Relaxed point defects in ZnCdTe2 (Pna21)

Each is one defect in a periodic cell, named by the atoms that it adds and removes. Nearby atoms may have rearranged, and its site needn't be the most stable one. Unless it was free, the lattice is the bulk crystal's, which may come from another functional.

One interstitial H atom (Cd12HTe24Zn12, charge +1), loosely relaxed in r2SCAN:
49
Lattice="-7.7214 0 7.3455 0 -8.9532 7.3455 7.7214 8.9532 7.3455" pbc="T T T"
Te 0.609 0.962 2.628
Zn -0.62 -1.159 3.679
Te -0.539 -0.974 6.328
Te 3.355 5.523 6.36
Te -0.706 -5.673 6.548
Te -4.559 1.25 6.531
Te 3.166 1.253 6.567
Te -0.688 3.299 6.588
Cd 0.69 -3.344 7.225
Cd -3.184 -1.093 7.354
Zn 0.65 1.146 7.375
Zn 4.517 3.376 7.382
Te -3.385 -5.474 9.979
Te 0.567 1.063 10.019
Te -3.313 3.468 10.028
Te 4.419 3.469 10.02
Te 0.877 -2.934 10.111
Te -6.998 -3.273 10.218
Te -3.164 -1.201 10.191
Te 4.623 -1.161 10.22
Te 0.732 5.701 10.19
Te 4.583 7.752 10.208
H 0.215 -4.362 10.713
Cd -4.573 -7.857 11.043
Cd 7.05 3.353 11.049
Zn 3.256 5.602 11.028
Zn -4.484 -3.328 11.072
Zn 3.403 -3.311 11.09
Zn -0.718 -0.973 11.092
Cd -4.508 1.127 11.104
Cd 3.202 1.14 11.066
Cd -0.661 3.394 11.063
Cd -1.034 -6.173 11.235
Te -4.355 -3.429 13.701
Te -0.54 -0.975 13.703
Te 3.324 5.52 13.674
Te -0.525 7.945 13.675
Te 3.161 1.233 13.883
Te -0.687 3.298 13.886
Zn -7.085 -7.808 14.658
Zn -3.235 -5.586 14.734
Cd 0.724 -3.284 14.71
Cd -3.167 -1.071 14.742
Cd 4.572 -1.074 14.727
Zn 0.648 1.176 14.712
Zn 4.479 3.374 14.664
Cd 0.697 5.622 14.731
Te 0.543 1.031 17.352
Zn -0.575 -1.127 18.38

One interstitial H atom (Cd12HTe24Zn12, charge -1), loosely relaxed in r2SCAN:
49
Lattice="-7.7214 0 7.3455 0 -8.9532 7.3455 7.7214 8.9532 7.3455" pbc="T T T"
Te 0.551 1.04 2.616
Zn -0.617 -1.107 3.661
Te 3.345 5.515 6.243
Te -0.523 -0.981 6.311
Te -0.679 -5.652 6.443
Te -4.546 1.239 6.439
Te 3.173 1.259 6.507
Te -0.687 3.29 6.471
Cd 0.703 -3.337 7.316
Cd -3.179 -1.097 7.314
Zn 4.544 3.402 7.309
Zn 0.644 1.166 7.359
Te -3.338 -5.499 9.937
Te -3.367 3.457 9.908
Te 0.477 1.128 9.994
Te 4.447 3.454 9.966
Te 0.645 -3.246 10.148
Te 4.496 -1.185 10.117
Te 0.838 5.723 10.053
Te -7.015 -3.257 10.205
Te -3.162 -1.199 10.153
Te 4.593 7.768 10.192
Cd -4.659 -7.835 10.927
Zn 3.189 -3.334 10.921
Cd -0.712 -5.6 10.99
Zn -4.48 -3.353 10.972
Zn -0.628 -1.07 10.972
Cd -4.544 1.127 11.014
Cd 3.123 1.146 10.999
Zn 3.302 5.593 10.988
Cd -0.755 3.607 11.084
H -1.765 5.446 12.033
Te -4.372 -3.425 13.623
Te -0.494 -0.959 13.613
Te 3.316 5.509 13.639
Te -0.502 7.977 13.698
Te 3.195 1.216 13.834
Te -0.632 3.238 13.899
Zn -3.219 -5.587 14.624
Cd 0.72 -3.316 14.592
Cd -3.116 -1.081 14.642
Zn 4.515 3.37 14.627
Zn -7.047 -7.746 14.656
Cd 4.588 -1.122 14.702
Cd 0.662 5.624 14.722
Zn 0.706 1.163 14.796
Te 0.461 0.846 17.357
Cd -0.582 3.249 18.258
Zn -1.175 -2.187 18.795

One interstitial H atom (Cd12HTe24Zn12, atomic moments summing to 0.5 μB), loosely relaxed in r2SCAN:
49
Lattice="-7.7214 0 7.3455 0 -8.9532 7.3455 7.7214 8.9532 7.3455" pbc="T T T"
Te 0.566 0.918 2.649
Zn -0.635 -1.183 3.673
Te -0.552 -0.982 6.314
Te 3.319 5.514 6.346
Te -0.693 -5.673 6.584
Te -4.571 1.238 6.551
Te 3.146 1.241 6.573
Te -0.725 3.243 6.601
Cd 0.72 -3.319 7.249
Cd -3.178 -1.097 7.371
Zn 0.623 1.129 7.414
Zn 4.498 3.378 7.378
Te -3.382 -5.528 9.999
Te 0.998 -2.758 9.999
Te 4.424 3.464 10.028
Te 0.557 1.14 10.057
Te -3.359 3.461 10.053
Te -6.992 -3.298 10.234
Te -3.135 -1.209 10.202
Te 4.669 -1.154 10.219
Te 0.732 5.718 10.189
Te 4.567 7.734 10.207
H 0.112 -4.405 10.638
Zn -4.45 -3.363 11.035
Zn 3.249 5.593 11.039
Cd -4.561 -7.866 11.066
Cd -0.827 -5.874 11.13
Zn 3.365 -3.279 11.061
Zn -0.649 -0.993 11.054
Cd -4.556 1.091 11.091
Cd 3.202 1.118 11.058
Cd 7.054 3.339 11.087
Cd -0.698 3.441 11.063
Te -4.337 -3.447 13.669
Te -0.537 -0.99 13.688
Te 3.323 5.508 13.688
Te -0.537 7.934 13.687
Te 3.168 1.23 13.881
Te -0.7 3.295 13.894
Zn -7.088 -7.832 14.706
Cd 0.664 -3.354 14.692
Cd -3.172 -1.088 14.736
Cd 4.55 -1.097 14.726
Zn 0.647 1.164 14.702
Zn 4.484 3.368 14.708
Cd 0.695 5.614 14.749
Zn -3.238 -5.592 14.76
Te 0.557 1.041 17.35
Zn -0.556 -1.104 18.387
